Relaxed structures from a DFT study of interstitial H in amorphous In-Ga oxide (In:Ga = 1:2)

They can include metastable forms and reference structures, such as a clean host or a free molecule. Learned potentials proposed many of the starting structures, and made any amorphous part.

A periodic cell (Ga48HIn24O108, charge +1), relaxed in r2SCAN:
181
Lattice="13.1128 0 0 0 13.1128 0 0 0 13.1128" pbc="T T T"
Ga 6.154 8.528 0.004
O 12.334 12.59 0.084
Ga 2.048 7.038 0.347
In 6.999 5.051 0.37
In 11.624 10.61 0.388
O 1.958 11.063 0.387
O 10.768 4.117 0.502
O 8.049 3.225 0.601
O 3.393 5.817 0.628
O 11.359 7.245 0.589
Ga 1.01 12.687 0.643
In 12.842 3.902 0.698
O 3.051 2.795 0.976
O 7.676 8.807 0.999
O 5.904 0.767 1.071
In 9.31 7.505 1.059
O 4.689 8.737 1.083
In 11.226 0.982 1.2
In 3.985 10.941 1.279
O 10.065 9.806 1.512
Ga 4.257 1.545 1.616
O 12.946 2.057 1.745
O 1.141 7.866 1.685
Ga 9.383 3.813 1.765
In 8.216 10.787 1.784
Ga 12.598 7.057 1.937
O 8.406 5.389 2.08
O 3.653 12.988 2.132
O 5.693 5.751 2.155
In 3.793 4.527 2.268
O 12.863 5.262 2.251
O 12.48 10.401 2.375
O 5.902 11.177 2.393
O 10.033 2.297 2.485
Ga 4.826 7.507 2.486
O 8.215 12.818 2.531
O 0.806 12.855 2.497
Ga 6.407 13.015 2.669
O 11.006 12.825 2.843
O 4.768 2.752 2.954
O 9.958 7.654 3.035
O 3.01 10.338 3.039
Ga 10.961 9.287 3.124
In 1.159 9.37 3.182
O 3.361 6.824 3.318
Ga 0.234 1.364 3.502
Ga 6.934 5.292 3.52
O 12.428 8.074 3.529
O 2.294 4.023 3.633
Ga 0.556 4.545 3.687
O 5.937 8.329 3.717
In 2.464 12.302 3.686
In 9.505 0.793 3.831
O 8.04 10.131 3.827
Ga 12.268 11.769 3.804
Ga 6.174 10.132 3.931
O 7.221 3.523 3.975
O 12.755 3.043 4.222
O 6.01 0.578 4.345
O 1.917 1.284 4.529
Ga 5.77 2.426 4.55
Ga 9.638 6.563 4.461
O 10.779 10.545 4.523
O 7.829 6.477 4.609
O 10.064 4.755 4.688
O 0.637 10.882 4.664
O 12.656 0.209 4.872
Ga 2.672 2.854 5.034
O 5.488 5.697 4.978
O 0.404 5.769 4.967
Ga 9.041 11.031 5.036
Ga 3.095 7.29 5.084
O 1.608 8.392 5.196
Ga 11.336 3.479 5.29
O 8.587 12.776 5.34
Ga 6.288 7.369 5.366
O 10.054 2.14 5.489
O 5.837 10.987 5.479
O 4.374 3.169 5.628
In 12.626 7.494 5.576
In 8.469 3.484 5.661
O 2.758 12.083 5.706
O 10.49 7.508 5.805
O 4.567 8.132 5.913
Ga 6.892 0.137 6.217
O 2.797 5.875 6.242
O 6.844 2.084 6.266
Ga 4.403 4.963 6.267
In 1.081 0.113 6.397
Ga 4.369 11.521 6.379
O 1.74 3.489 6.531
In 1.288 10.009 6.527
Ga 0.984 5.17 6.627
O 12.196 4.166 6.736
O 9.062 10.257 6.74
H 10.158 0.403 6.786
O 7.251 7.839 6.902
Ga 10.531 9.06 6.898
O 12.373 9.109 6.927
O 5.105 13.014 7.134
O 7.769 4.643 7.165
O 0.015 6.49 7.517
O 3.447 10.278 7.459
O 10.56 13.026 7.527
O 13.059 1.367 7.629
Ga 4.621 8.769 7.63
O 7.688 12.557 7.805
O 2.555 1.288 7.911
In 8.543 6.358 7.923
Ga 7.698 9.384 7.861
O 1.004 11.612 7.941
O 5.008 4.803 7.95
Ga 1.262 2.577 8.068
In 6.388 3.256 8.13
O 9.552 8.157 8.268
O 5.966 9.867 8.293
Ga 9.327 11.793 8.431
Ga 4.127 0.634 8.529
Ga 11.803 4.339 8.491
O 1.522 8.996 8.546
Ga 11.584 1.02 8.636
O 4.387 7.346 8.694
O 8.159 2.308 8.764
O 10.07 5.049 8.762
Ga 0.171 7.774 8.809
O 10.867 10.565 8.781
O 0.518 3.984 9.018
O 11.073 2.686 9.117
Ga 2.449 10.753 9.156
O 5.46 1.646 9.283
Ga 9.389 3.417 9.388
O 8.445 10.28 9.36
Ga 5.44 5.861 9.49
In 12.671 11.194 9.474
In 7.344 0.546 9.56
O 7.242 6.626 9.615
Ga 10.178 9.063 9.781
O 3.597 12.374 9.759
O 11.9 8.317 9.954
O 9.263 12.876 10.035
O 6.125 4.111 10.149
O 12.003 13.091 10.109
O 1.048 6.791 10.201
In 2.966 7.72 10.198
O 3.587 9.726 10.222
In 5.404 10.568 10.226
O 1.222 10.939 10.633
O 6.577 12.134 10.772
O 4.301 6.263 10.926
In 0.865 4.764 10.952
O 11.767 5.383 11.06
Ga 5.536 2.691 11.183
O 9.252 3.537 11.21
Ga 7.878 7.2 11.241
O 2.81 3.943 11.307
O 9.211 8.529 11.287
Ga 10.595 12.863 11.33
O 6.521 9.335 11.508
In 8.294 10.61 11.472
Ga 3.443 12.955 11.57
O 7.014 1.46 11.653
O 4.103 1.588 11.679
In 12.397 7.336 11.798
O 10.387 11.085 11.812
Ga 10.287 4.875 11.995
O 0.558 3.031 12.181
Ga 4.032 5.008 12.179
O 2.414 8.33 12.204
Ga 1.442 9.9 12.174
Ga 8.591 2.192 12.331
Ga 2.371 2.426 12.392
O 8.939 6.082 12.445
O 1.956 0.527 12.464
O 6.508 6.825 12.488
O 12.844 9.31 12.455
O 4.623 11.873 12.539
O 10.02 1.031 12.57
Ga 6.322 12.869 12.596
O 5.394 3.909 12.741
O 0.671 5.938 12.817
O 7.696 11.73 13.111

A periodic cell (Ga48HIn24O108, charge +1), relaxed in HSE06:
181
Lattice="13.1128 0 0 0 13.1128 0 0 0 13.1128" pbc="T T T"
Ga 6.177 8.536 0.013
O 12.331 12.586 0.105
Ga 2.058 7.061 0.347
In 6.983 5.058 0.382
In 11.631 10.611 0.398
O 1.961 11.086 0.366
O 10.755 4.131 0.526
O 8.039 3.243 0.574
O 3.38 5.812 0.628
O 11.362 7.266 0.609
Ga 1.008 12.698 0.639
In 12.807 3.872 0.716
O 3.075 2.794 0.97
O 7.707 8.808 0.991
O 5.907 0.758 1.074
In 9.315 7.495 1.07
O 4.718 8.742 1.093
In 11.203 0.959 1.21
In 3.98 10.964 1.282
O 10.078 9.823 1.524
Ga 4.271 1.547 1.628
O 1.153 7.884 1.689
O 12.899 2.046 1.755
Ga 9.357 3.802 1.761
In 8.227 10.785 1.774
Ga 12.622 7.059 1.931
O 8.385 5.376 2.078
O 12.915 5.263 2.221
O 5.68 5.748 2.16
O 3.67 12.999 2.157
In 3.785 4.524 2.262
O 12.484 10.41 2.387
O 5.894 11.18 2.393
O 9.983 2.272 2.463
Ga 4.833 7.514 2.496
O 8.22 12.801 2.531
O 0.826 12.88 2.49
Ga 6.415 13.007 2.668
O 11.016 12.845 2.874
O 4.772 2.766 2.953
O 9.953 7.653 3.032
O 2.985 10.361 3.014
Ga 10.964 9.285 3.12
In 1.155 9.381 3.185
O 3.371 6.839 3.323
Ga 0.223 1.36 3.508
Ga 6.916 5.294 3.528
O 12.427 8.072 3.517
O 2.296 4.032 3.632
Ga 0.558 4.547 3.683
O 5.933 8.334 3.734
In 2.456 12.312 3.68
In 9.495 0.787 3.832
O 8.035 10.15 3.817
Ga 12.261 11.761 3.825
Ga 6.176 10.137 3.924
O 7.207 3.533 3.993
O 12.741 3.054 4.206
O 6.037 0.591 4.34
Ga 9.629 6.55 4.444
O 1.901 1.309 4.534
O 10.768 10.546 4.51
Ga 5.764 2.428 4.551
O 7.824 6.479 4.599
O 10.052 4.746 4.669
O 0.645 10.885 4.667
O 12.678 0.199 4.88
Ga 2.661 2.87 5.04
O 5.497 5.702 4.982
O 0.393 5.77 4.958
Ga 9.037 11.03 5.034
Ga 3.096 7.302 5.082
O 1.607 8.401 5.191
Ga 11.328 3.486 5.279
O 8.588 12.774 5.341
Ga 6.292 7.37 5.376
O 10.043 2.151 5.468
O 5.815 10.982 5.465
O 4.366 3.177 5.619
In 12.629 7.499 5.563
In 8.464 3.485 5.653
O 2.773 12.134 5.687
O 10.498 7.474 5.78
O 4.569 8.115 5.93
Ga 6.897 0.148 6.227
O 2.804 5.874 6.224
O 6.842 2.09 6.275
Ga 4.409 4.967 6.262
In 1.096 0.125 6.394
Ga 4.359 11.527 6.367
O 1.731 3.508 6.542
In 1.232 10.003 6.53
Ga 0.993 5.192 6.612
O 12.184 4.179 6.725
O 9.061 10.233 6.728
H 10.141 0.355 6.806
O 7.273 7.822 6.907
Ga 10.505 9.017 6.852
O 12.328 9.14 6.852
O 5.109 13.002 7.142
O 7.825 4.614 7.195
O 3.43 10.284 7.438
O 0.052 6.523 7.491
O 10.554 12.999 7.549
O 13.073 1.358 7.64
Ga 4.589 8.77 7.637
Ga 7.685 9.382 7.845
O 7.702 12.561 7.807
O 2.562 1.315 7.915
O 5.053 4.815 7.929
In 8.549 6.345 7.948
O 0.997 11.628 7.922
Ga 1.26 2.587 8.073
In 6.398 3.249 8.136
O 9.579 8.13 8.255
O 5.953 9.85 8.282
Ga 4.124 0.632 8.527
Ga 11.793 4.298 8.477
O 1.466 9.042 8.519
Ga 9.323 11.77 8.459
Ga 11.591 1.004 8.628
O 4.384 7.344 8.706
O 8.143 2.299 8.807
O 10.085 5.037 8.791
Ga 0.216 7.738 8.839
O 10.873 10.558 8.853
O 0.487 3.966 9.044
O 11.05 2.66 9.085
Ga 2.447 10.75 9.137
O 5.465 1.636 9.272
O 8.429 10.263 9.339
Ga 9.384 3.411 9.395
Ga 5.452 5.852 9.488
In 12.687 11.215 9.456
In 7.331 0.528 9.56
O 7.256 6.607 9.629
Ga 10.214 9.017 9.764
O 3.572 12.383 9.755
O 11.919 8.247 9.96
O 6.108 4.096 10.136
O 9.231 12.834 10.064
O 11.982 13.084 10.111
O 1.129 6.77 10.176
In 3.015 7.71 10.243
O 3.603 9.718 10.178
In 5.423 10.54 10.212
O 1.223 10.929 10.614
O 6.547 12.127 10.766
O 4.341 6.259 10.942
In 0.853 4.777 10.968
O 11.777 5.389 11.108
Ga 5.539 2.683 11.18
O 9.274 3.527 11.216
Ga 7.894 7.197 11.247
O 2.794 3.961 11.314
O 9.217 8.531 11.255
Ga 10.58 12.855 11.338
O 6.531 9.336 11.511
In 8.309 10.605 11.454
Ga 3.438 12.968 11.561
O 7.009 1.448 11.656
O 4.086 1.604 11.651
In 12.38 7.341 11.829
O 10.367 11.1 11.864
Ga 10.286 4.872 12.009
O 0.568 3.063 12.213
Ga 4.028 5.004 12.182
O 2.431 8.36 12.211
Ga 1.436 9.914 12.169
Ga 8.585 2.189 12.325
Ga 2.376 2.438 12.395
O 8.96 6.097 12.45
O 1.956 0.543 12.464
O 6.539 6.834 12.505
O 12.841 9.322 12.451
O 10.016 1.032 12.574
O 4.606 11.899 12.551
Ga 6.317 12.852 12.598
O 5.402 3.919 12.725
O 0.678 5.998 12.795
O 7.678 11.699 13.098

A periodic cell (Ga48In24O108), relaxed in r2SCAN:
180
Lattice="13.1128 0 0 0 13.1128 0 0 0 13.1128" pbc="T T T"
O 12.424 12.565 0.028
Ga 6.162 8.588 0.096
O 7.707 11.729 0.054
Ga 2.008 6.935 0.261
In 7.023 5.067 0.399
In 11.681 10.635 0.376
O 1.979 11.018 0.366
O 10.73 4.141 0.528
O 11.347 7.197 0.49
O 8.055 3.207 0.629
In 12.82 3.92 0.578
O 3.38 5.787 0.624
Ga 1.082 12.659 0.654
O 3.001 2.736 0.932
In 9.344 7.638 0.963
O 7.715 8.927 1.019
O 5.837 0.705 1.105
In 11.232 0.946 1.105
O 4.679 8.804 1.145
In 3.961 10.968 1.328
O 1.034 7.8 1.513
O 10.163 9.751 1.487
Ga 4.172 1.446 1.576
O 12.936 2.061 1.618
Ga 9.373 3.781 1.821
In 8.42 10.923 1.826
Ga 12.504 7.016 1.896
O 3.355 12.974 1.998
In 3.862 4.357 2.104
O 8.315 5.327 2.138
O 12.879 5.251 2.177
O 5.559 5.816 2.255
O 12.629 10.279 2.39
O 10.8 12.494 2.418
O 10.105 2.25 2.47
O 5.812 11.259 2.501
O 0.636 12.816 2.505
Ga 4.747 7.59 2.584
O 8.229 12.915 2.559
Ga 6.443 13.051 2.713
O 4.719 2.615 2.943
O 10.045 7.596 2.954
O 2.857 10.431 3.049
In 1.338 9.091 3.095
Ga 11.048 9.241 3.129
Ga 0.171 1.495 3.384
O 3.137 7.358 3.396
O 12.502 8.006 3.526
Ga 12.245 11.815 3.472
O 2.374 4.13 3.579
Ga 0.632 4.656 3.629
Ga 6.868 5.342 3.563
O 5.917 8.414 3.774
O 8.091 10.158 3.799
In 2.334 12.381 3.765
In 9.749 0.72 3.866
O 7.108 3.574 4.033
Ga 6.235 10.213 3.978
O 12.777 3.17 4.129
O 1.818 1.321 4.327
O 12.027 0.468 4.441
O 5.975 0.556 4.388
Ga 9.605 6.597 4.422
O 10.811 10.548 4.443
Ga 5.732 2.399 4.58
O 10.009 4.794 4.589
O 7.791 6.555 4.608
Ga 2.624 2.839 4.926
O 0.482 5.832 4.952
O 5.399 5.814 5.005
Ga 9.103 11.008 5.049
O 0.361 11.416 4.968
Ga 11.312 3.556 5.165
Ga 3.066 7.416 5.235
O 1.556 8.567 5.271
O 8.643 12.752 5.284
O 10.049 2.234 5.432
Ga 6.261 7.449 5.41
O 4.318 3.176 5.583
In 12.664 7.531 5.615
O 6.032 11.049 5.594
O 2.882 11.787 5.617
In 8.436 3.474 5.665
O 10.498 7.543 5.753
O 4.556 8.265 5.989
Ga 6.959 0.101 6.187
O 6.837 2.063 6.28
Ga 4.358 4.96 6.266
O 2.774 5.915 6.279
In 12.761 12.84 6.332
Ga 4.472 11.54 6.416
O 1.732 3.428 6.46
In 1.517 10.26 6.48
O 12.168 4.215 6.629
Ga 0.95 5.115 6.623
O 9.151 10.264 6.769
O 7.239 7.898 6.937
Ga 10.546 8.99 6.962
O 12.375 9.065 7.048
O 7.701 4.67 7.133
O 5.077 13.083 7.181
O 0.026 6.487 7.489
O 10.968 12.786 7.496
O 13.04 1.326 7.611
O 3.55 10.346 7.594
Ga 4.686 8.81 7.739
O 7.796 12.55 7.766
O 4.984 4.765 7.945
In 8.486 6.355 7.946
Ga 7.751 9.43 7.929
O 0.951 11.639 7.949
Ga 1.3 2.472 8.005
In 6.372 3.232 8.147
O 9.495 8.157 8.312
Ga 9.506 11.809 8.329
Ga 11.787 4.314 8.393
O 6.03 9.876 8.423
Ga 4.142 0.671 8.626
O 1.598 8.981 8.584
Ga 11.532 0.985 8.704
O 2.716 1.722 8.743
O 10.059 5.042 8.693
O 4.386 7.312 8.668
Ga 0.143 7.844 8.723
O 8.163 2.348 8.768
O 0.497 3.984 8.867
O 10.934 10.52 8.906
O 11.07 2.689 9.09
Ga 2.488 10.712 9.213
O 5.577 1.592 9.36
Ga 9.406 3.435 9.4
O 8.531 10.349 9.395
In 7.446 0.516 9.527
Ga 5.405 5.841 9.483
In 12.714 11.27 9.511
O 7.204 6.62 9.65
Ga 10.185 9.057 9.832
O 3.694 12.318 9.806
O 9.482 13.068 9.834
O 11.851 8.2 9.919
O 1.007 6.759 10.139
In 2.92 7.697 10.14
O 12.12 0.045 10.214
O 6.08 4.109 10.179
O 3.626 9.674 10.284
In 5.39 10.624 10.329
O 1.272 10.95 10.655
In 0.863 4.699 10.818
O 6.711 12.121 10.803
O 4.29 6.279 10.922
O 11.727 5.333 11.068
Ga 5.555 2.647 11.178
O 9.218 3.582 11.215
O 2.824 3.943 11.301
Ga 7.777 7.258 11.275
O 9.193 8.524 11.336
Ga 10.63 12.881 11.294
O 6.531 9.301 11.541
In 8.29 10.584 11.523
Ga 3.466 12.942 11.581
O 7.042 1.446 11.69
O 4.149 1.564 11.746
In 12.437 7.284 11.723
O 10.339 11.149 11.86
Ga 10.245 4.918 12.027
O 0.543 2.991 12.078
Ga 4.051 5.006 12.154
O 2.364 8.261 12.162
Ga 1.443 9.858 12.164
Ga 8.602 2.219 12.334
Ga 2.354 2.404 12.314
O 1.972 0.504 12.441
O 12.811 9.315 12.363
O 10.033 1.058 12.507
O 8.872 6.104 12.473
O 4.669 11.844 12.525
O 6.467 6.867 12.588
Ga 6.357 12.876 12.621
O 0.669 5.822 12.719
O 5.394 3.928 12.807

A periodic cell (Ga48In24O108), relaxed in HSE06:
180
Lattice="13.1128 0 0 0 13.1128 0 0 0 13.1128" pbc="T T T"
O 7.692 11.698 0.045
O 12.411 12.552 0.044
Ga 6.174 8.589 0.098
Ga 2.014 6.938 0.255
O 1.988 11.032 0.349
In 7.013 5.072 0.401
In 11.677 10.624 0.373
O 10.72 4.155 0.543
O 11.355 7.219 0.497
O 8.049 3.221 0.596
In 12.796 3.92 0.586
O 3.369 5.773 0.619
Ga 1.066 12.652 0.645
O 3.028 2.734 0.933
In 9.361 7.641 0.969
O 7.733 8.911 1.013
O 5.851 0.702 1.11
In 11.219 0.941 1.105
O 4.704 8.814 1.156
In 3.96 10.985 1.336
O 1.054 7.8 1.52
O 10.168 9.764 1.496
Ga 4.195 1.452 1.588
O 12.897 2.067 1.627
Ga 9.35 3.77 1.808
In 8.41 10.903 1.815
Ga 12.522 7.024 1.889
O 3.399 12.982 2.035
In 3.852 4.36 2.106
O 8.287 5.304 2.137
O 12.9 5.259 2.161
O 5.542 5.821 2.266
O 12.63 10.29 2.394
O 10.814 12.521 2.438
O 10.062 2.234 2.451
O 5.804 11.259 2.51
O 0.649 12.828 2.501
Ga 4.756 7.601 2.594
O 8.234 12.879 2.558
Ga 6.452 13.04 2.713
O 4.733 2.637 2.937
O 10.05 7.597 2.948
O 2.825 10.453 3.025
In 1.337 9.098 3.089
Ga 11.053 9.246 3.129
Ga 0.164 1.504 3.385
O 3.147 7.385 3.405
O 12.509 8.016 3.516
Ga 12.253 11.825 3.47
O 2.366 4.133 3.573
Ga 0.627 4.664 3.625
Ga 6.858 5.347 3.566
O 5.914 8.421 3.794
O 8.091 10.167 3.795
In 2.338 12.401 3.758
In 9.743 0.717 3.857
Ga 6.241 10.216 3.982
O 12.765 3.185 4.119
O 7.099 3.587 4.054
O 1.814 1.337 4.319
O 12.036 0.479 4.446
O 6.004 0.573 4.383
Ga 9.603 6.599 4.413
O 10.809 10.552 4.435
Ga 5.73 2.406 4.581
O 10.002 4.8 4.599
O 7.792 6.562 4.595
Ga 2.611 2.851 4.929
O 0.467 5.842 4.941
O 5.413 5.817 5.013
Ga 9.107 11.009 5.045
O 0.351 11.438 4.985
Ga 11.304 3.566 5.161
Ga 3.07 7.431 5.238
O 1.56 8.589 5.269
O 8.65 12.753 5.276
O 10.037 2.245 5.406
Ga 6.269 7.447 5.419
O 4.307 3.183 5.57
In 12.678 7.551 5.612
O 6.026 11.053 5.589
O 2.893 11.78 5.592
In 8.432 3.478 5.66
O 10.518 7.545 5.721
O 4.562 8.251 6.006
Ga 6.971 0.114 6.187
O 6.836 2.07 6.289
Ga 4.361 4.963 6.258
O 2.777 5.913 6.252
In 12.737 12.851 6.326
Ga 4.474 11.545 6.412
O 1.718 3.44 6.462
In 1.53 10.287 6.46
O 12.166 4.215 6.625
Ga 0.95 5.129 6.601
O 9.154 10.248 6.76
O 7.258 7.884 6.942
Ga 10.536 8.964 6.939
O 12.356 9.06 7.049
O 7.75 4.646 7.163
O 5.075 13.079 7.185
O 0.054 6.501 7.471
O 10.979 12.771 7.518
O 13.054 1.305 7.622
O 3.545 10.35 7.582
Ga 4.667 8.81 7.75
O 7.809 12.558 7.759
O 5.019 4.776 7.923
Ga 7.745 9.429 7.914
Ga 1.296 2.479 8.007
In 8.485 6.344 7.974
O 0.96 11.617 7.955
In 6.378 3.228 8.154
O 9.512 8.136 8.301
Ga 9.506 11.798 8.347
Ga 11.782 4.284 8.384
O 6.025 9.861 8.42
Ga 4.141 0.664 8.631
O 1.607 8.968 8.592
Ga 11.549 0.972 8.713
O 2.729 1.729 8.697
O 10.072 5.031 8.712
O 4.38 7.311 8.679
Ga 0.158 7.832 8.729
O 8.144 2.344 8.811
O 0.471 3.959 8.896
O 10.933 10.526 8.954
O 11.051 2.666 9.061
Ga 2.478 10.699 9.208
O 5.581 1.581 9.355
Ga 9.404 3.428 9.401
O 8.525 10.339 9.374
In 7.435 0.5 9.521
Ga 5.398 5.835 9.481
In 12.72 11.274 9.501
O 7.207 6.599 9.664
Ga 10.199 9.031 9.817
O 3.679 12.322 9.814
O 9.458 13.041 9.85
O 11.864 8.182 9.924
O 1.021 6.745 10.137
In 2.921 7.694 10.145
O 12.104 0.03 10.223
O 6.051 4.096 10.165
O 3.637 9.671 10.263
In 5.395 10.609 10.32
O 1.26 10.927 10.646
In 0.853 4.701 10.831
O 6.698 12.109 10.796
O 4.284 6.27 10.918
O 11.727 5.338 11.104
Ga 5.556 2.635 11.174
O 9.235 3.575 11.215
O 2.804 3.946 11.31
Ga 7.784 7.252 11.28
O 9.185 8.525 11.306
Ga 10.611 12.87 11.299
O 6.532 9.309 11.546
In 8.29 10.58 11.501
Ga 3.465 12.949 11.585
O 7.037 1.432 11.693
O 4.134 1.574 11.728
In 12.44 7.282 11.729
O 10.318 11.154 11.889
Ga 10.238 4.917 12.039
O 0.546 3.009 12.108
Ga 4.045 4.999 12.149
O 2.366 8.268 12.159
Ga 1.439 9.859 12.165
Ga 8.597 2.214 12.32
Ga 2.354 2.41 12.328
O 12.814 9.31 12.379
O 1.976 0.511 12.459
O 10.03 1.057 12.508
O 8.88 6.116 12.483
O 4.664 11.864 12.54
O 6.478 6.87 12.591
Ga 6.358 12.862 12.625
O 0.668 5.843 12.717
O 5.403 3.939 12.788

A periodic cell (Ga48HIn24O108, charge +1), relaxed in r2SCAN:
181
Lattice="13.1128 0 0 0 13.1128 0 0 0 13.1128" pbc="T T T"
Ga 6.164 8.644 0.093
O 12.518 12.567 0.094
Ga 2.036 6.951 0.231
In 7.009 5.102 0.431
In 11.728 10.671 0.395
O 1.994 10.992 0.419
O 10.728 4.19 0.54
O 11.339 7.202 0.481
In 12.809 3.9 0.597
O 3.37 5.778 0.628
O 8.045 3.242 0.66
Ga 1.191 12.679 0.757
O 2.974 2.74 0.934
In 9.339 7.696 0.921
O 7.731 9.004 0.974
O 5.747 0.639 1.11
In 11.288 0.956 1.082
O 4.698 8.84 1.184
In 3.947 10.962 1.394
O 1.049 7.838 1.46
O 10.211 9.77 1.471
Ga 4.1 1.416 1.574
O 12.986 2.048 1.643
In 8.512 11.008 1.732
Ga 9.374 3.827 1.84
Ga 12.542 7.001 1.84
O 3.161 12.975 1.907
In 3.86 4.339 2.104
O 12.937 5.246 2.158
O 8.288 5.359 2.179
O 5.517 5.841 2.295
O 10.151 2.292 2.44
O 12.659 10.281 2.447
O 10.769 12.514 2.387
O 8.224 12.988 2.493
Ga 4.735 7.627 2.629
O 5.756 11.299 2.616
O 0.594 12.803 2.59
Ga 6.451 13.062 2.708
O 9.958 7.652 2.918
O 4.683 2.559 2.959
In 1.34 9.045 3.116
Ga 11.052 9.226 3.118
O 2.821 10.427 3.115
Ga 0.173 1.464 3.426
O 3.115 7.394 3.424
Ga 12.203 11.828 3.45
O 12.469 7.952 3.467
O 2.378 4.102 3.589
Ga 0.635 4.614 3.625
Ga 6.806 5.397 3.612
O 8.178 10.239 3.701
In 9.738 0.786 3.818
O 5.904 8.433 3.84
In 2.289 12.329 3.85
Ga 6.343 10.207 4
O 12.757 3.139 4.126
O 7.064 3.624 4.05
Ga 9.524 6.597 4.333
O 6.031 0.575 4.419
O 1.813 1.286 4.388
O 10.889 10.594 4.422
O 12.01 0.395 4.483
O 9.997 4.808 4.534
Ga 5.725 2.435 4.59
O 7.738 6.558 4.694
H 4.627 12.86 4.814
Ga 2.626 2.82 4.943
O 0.432 5.767 4.956
Ga 9.164 11.069 4.991
Ga 11.289 3.564 5.145
O 5.33 5.878 5.075
O 0.647 11.495 5.133
O 3.937 12.214 5.099
O 8.679 12.806 5.245
Ga 3.025 7.424 5.273
O 1.46 8.497 5.258
O 9.997 2.272 5.405
Ga 6.179 7.512 5.515
O 4.314 3.186 5.599
In 12.576 7.45 5.563
O 10.451 7.55 5.619
In 8.429 3.582 5.665
O 6.34 10.793 5.775
O 4.452 8.323 6.077
Ga 7.103 0.237 6.223
O 6.861 2.125 6.293
Ga 4.307 4.97 6.316
O 2.713 5.914 6.312
In 12.735 12.83 6.394
O 1.725 3.417 6.465
O 12.146 4.152 6.632
Ga 0.905 5.088 6.637
In 1.133 10.022 6.649
Ga 4.759 11.404 6.612
O 9.16 10.292 6.684
Ga 10.444 8.938 6.853
O 12.274 9.108 6.884
O 7.222 8.07 6.959
O 7.648 4.739 7.146
O 3.251 10.506 7.316
O 5.213 13.052 7.285
O 13.02 6.452 7.476
Ga 7.405 9.857 7.564
O 10.952 12.792 7.559
O 13.062 1.307 7.657
O 7.825 12.519 7.744
In 8.427 6.442 7.944
Ga 4.354 8.899 7.859
Ga 1.307 2.481 8.015
O 4.929 4.729 7.991
O 0.819 11.582 8.088
In 6.389 3.272 8.187
O 5.688 10.199 8.23
O 9.778 7.946 8.251
Ga 11.747 4.297 8.39
Ga 9.511 11.757 8.359
O 1.511 8.892 8.492
Ga 4.173 0.685 8.627
O 4.353 7.276 8.649
O 2.719 1.688 8.716
O 10.018 4.998 8.669
Ga 11.583 0.972 8.759
O 8.167 2.327 8.767
Ga 0.115 7.718 8.771
O 0.483 3.991 8.856
O 10.861 10.515 9.009
O 11.076 2.663 9.145
Ga 2.392 10.855 9.111
O 8.368 10.257 9.189
O 5.573 1.625 9.389
Ga 9.403 3.417 9.425
In 7.408 0.511 9.507
Ga 5.384 5.835 9.494
O 7.165 6.611 9.653
Ga 10.143 8.95 9.737
In 12.636 11.174 9.731
O 3.633 9.602 9.823
O 3.65 12.321 9.798
O 9.357 12.93 9.914
O 11.91 8.278 9.962
O 1.013 6.713 10.14
In 2.901 7.638 10.142
O 6.084 4.119 10.222
O 12.058 0.012 10.285
In 5.277 10.664 10.364
O 1.328 10.897 10.683
In 0.824 4.675 10.828
O 6.645 12.133 10.76
O 4.289 6.273 10.947
O 11.709 5.353 11.056
Ga 5.558 2.648 11.21
O 9.2 3.582 11.238
O 2.8 3.931 11.305
Ga 7.748 7.251 11.265
O 9.135 8.547 11.254
Ga 10.542 12.881 11.33
In 8.261 10.611 11.374
O 6.453 9.343 11.508
Ga 3.436 12.954 11.584
O 7.031 1.443 11.724
In 12.417 7.292 11.742
O 4.149 1.557 11.768
O 10.312 11.159 11.925
Ga 10.231 4.93 12.028
O 0.512 2.983 12.088
O 2.444 8.299 12.135
Ga 4.036 4.985 12.164
Ga 1.452 9.852 12.22
Ga 2.33 2.398 12.318
O 1.943 0.507 12.425
Ga 8.582 2.234 12.376
O 12.819 9.336 12.365
O 10.023 1.081 12.534
O 8.866 6.133 12.465
O 4.628 11.798 12.485
O 6.465 6.909 12.612
Ga 6.325 12.871 12.598
O 0.672 5.858 12.703
O 5.385 3.935 12.849
O 7.686 11.726 13.09
